Relaxed structures: P-6m2 WC(11-20) on R-3c Fe2O3(01-12)

2 cells of WC(11-20) on 1 of Fe2O3(01-12), with [1-100] along [2-1-10]; the film is strained by −0.8% and −4.7% in the plane and +1.6% along its normal. The learned potential PET-MAD placed the film on the substrate, for up to three pairs of terminations. DFT then relaxed up to 6 Å on each side of the interface, with the rest of the substrate held and the rest of the film rigid, and the same atoms of each slab alone.

The interface (16 C, 24 Fe, 36 O and 16 W atoms), relaxed in r2SCAN+rVV10:
92
Lattice="4.9925 0 0 0 5.3997 0 0 0 46.08" pbc="T T F"
O 1.752 1.476 6.679
O 0.748 4.176 6.678
Fe 0.171 0.567 7.098
Fe 2.327 3.267 7.099
O 4.027 2.062 7.645
O 3.464 4.761 7.645
Fe 2.541 0.875 8.452
Fe 4.95 3.574 8.451
O 0.787 0.126 8.89
O 1.712 2.824 8.89
O 3.268 1.038 10.235
O 4.223 3.739 10.234
Fe 0.003 0.26 10.608
Fe 2.494 2.961 10.609
O 0.962 1.763 11.333
O 1.534 4.463 11.333
Fe 2.496 0.539 12.106
Fe 0 3.239 12.106
O 3.263 2.472 12.457
O 4.225 5.172 12.457
O 1.729 0.662 13.866
O 0.767 3.362 13.866
Fe 2.496 2.595 14.217
Fe 0 5.295 14.217
O 4.03 1.371 14.989
O 3.458 4.071 14.989
Fe 2.496 0.147 15.762
Fe 0 2.847 15.762
O 1.729 2.08 16.113
O 0.767 4.78 16.113
O 3.263 0.27 17.522
O 4.225 2.97 17.522
Fe 2.496 2.203 17.873
Fe 0 4.903 17.873
O 0.962 0.98 18.645
O 1.534 3.679 18.645
Fe 0 2.455 19.418
Fe 2.496 5.155 19.418
O 3.263 1.689 19.769
O 4.225 4.389 19.769
O 0.767 2.578 21.178
O 1.729 5.278 21.178
Fe 2.496 1.812 21.529
Fe 0 4.511 21.529
O 4.024 0.571 22.327
O 3.459 3.286 22.298
Fe 4.984 2.054 23.095
Fe 2.496 4.733 23.104
O 1.709 1.257 23.443
O 0.779 3.967 23.504
O 4.129 2.225 24.803
O 3.282 4.863 24.929
Fe 2.553 1.319 25.144
Fe 4.948 3.962 25.251
O 1.04 0.036 26.138
O 1.474 2.646 26.068
Fe 2.298 4.226 26.782
Fe 0.733 1.482 27.442
O 3.861 1.062 27.475
O 4.06 3.731 27.48
W 3.374 2.385 28.915
C 1.825 3.732 28.949
W 3.411 5.07 28.928
C 1.791 1.033 29.03
C 4.226 1.029 30.397
W 0.92 2.373 30.366
C 4.236 3.722 30.37
W 0.922 5.068 30.362
C 1.725 3.723 31.849
C 1.724 1.022 31.857
W 3.398 2.374 31.858
W 3.4 5.071 31.854
C 4.225 1.022 33.328
W 0.899 2.372 33.321
C 4.225 3.722 33.325
W 0.9 5.072 33.322
C 1.72 1.021 34.795
W 3.395 2.372 34.793
C 1.72 3.721 34.795
W 3.395 5.072 34.793
C 4.219 1.02 36.259
W 0.904 2.372 36.266
C 4.219 3.72 36.259
W 0.904 5.072 36.266
C 1.731 1.02 37.75
W 3.409 2.373 37.767
C 1.731 3.719 37.75
W 3.409 5.073 37.767
C 4.333 1.019 39.062
W 0.824 2.372 39.134
C 4.333 3.719 39.062
W 0.824 5.072 39.134

The slab of R-3c Fe2O3(01-12) alone (24 Fe and 36 O atoms), relaxed in r2SCAN+rVV10:
60
Lattice="4.9925 0 0 0 5.3997 0 0 0 33.6" pbc="T T F"
O 1.752 1.476 6.673
O 0.748 4.176 6.672
Fe 0.171 0.567 7.093
Fe 2.327 3.267 7.094
O 4.027 2.062 7.64
O 3.464 4.761 7.639
Fe 2.541 0.875 8.446
Fe 4.95 3.574 8.445
O 0.787 0.126 8.884
O 1.712 2.824 8.884
O 3.268 1.038 10.229
O 4.223 3.739 10.229
Fe 0.003 0.26 10.603
Fe 2.494 2.961 10.604
O 0.962 1.763 11.328
O 1.534 4.463 11.328
Fe 2.496 0.539 12.1
Fe 0 3.239 12.1
O 3.263 2.472 12.451
O 4.225 5.172 12.451
O 1.729 0.662 13.86
O 0.767 3.362 13.86
Fe 2.496 2.595 14.211
Fe 0 5.295 14.211
O 4.03 1.371 14.984
O 3.458 4.071 14.984
Fe 2.496 0.147 15.757
Fe 0 2.847 15.757
O 1.729 2.08 16.107
O 0.767 4.78 16.107
O 3.263 0.27 17.516
O 4.225 2.97 17.516
Fe 2.496 2.203 17.867
Fe 0 4.903 17.867
O 0.962 0.98 18.64
O 1.534 3.679 18.64
Fe 0 2.455 19.413
Fe 2.496 5.155 19.413
O 3.263 1.689 19.763
O 4.225 4.389 19.763
O 0.767 2.578 21.172
O 1.729 5.278 21.172
Fe 2.496 1.812 21.523
Fe 0 4.511 21.523
O 4.025 0.59 22.28
O 3.463 3.29 22.28
Fe 4.981 2.071 23.056
Fe 2.507 4.771 23.056
O 1.713 1.311 23.433
O 0.782 4.011 23.433
O 4.187 2.167 24.775
O 3.301 4.866 24.775
Fe 2.403 1.485 25.218
Fe 0.092 4.185 25.219
O 0.96 0.284 26.029
O 1.535 2.984 26.028
Fe 4.801 1.793 26.609
Fe 2.686 4.493 26.609
O 3.286 0.834 27.032
O 4.201 3.534 27.032

The strained slab of P-6m2 WC(11-20) alone (16 C and 16 W atoms), relaxed in r2SCAN+rVV10:
32
Lattice="4.9925 0 0 0 5.3997 0 0 0 24" pbc="T T F"
W 3.295 2.323 6.93
W 3.295 5.023 6.93
C 1.794 0.973 6.979
C 1.794 3.673 6.979
C 4.201 0.973 8.332
W 0.873 2.323 8.323
C 4.201 3.673 8.332
W 0.873 5.023 8.324
C 1.691 0.973 9.804
W 3.366 2.323 9.805
C 1.691 3.673 9.804
W 3.366 5.023 9.805
C 4.189 0.973 11.275
W 0.864 2.323 11.273
C 4.189 3.673 11.276
W 0.864 5.022 11.273
C 1.686 0.972 12.745
W 3.362 2.323 12.742
C 1.686 3.672 12.745
W 3.362 5.023 12.742
C 4.186 0.971 14.209
W 0.87 2.323 14.216
C 4.186 3.671 14.209
W 0.87 5.023 14.216
C 1.697 0.971 15.7
W 3.375 2.324 15.717
C 1.697 3.67 15.7
W 3.375 5.024 15.717
C 4.299 0.97 17.011
C 4.299 3.67 17.011
W 0.791 2.323 17.084
W 0.791 5.023 17.084
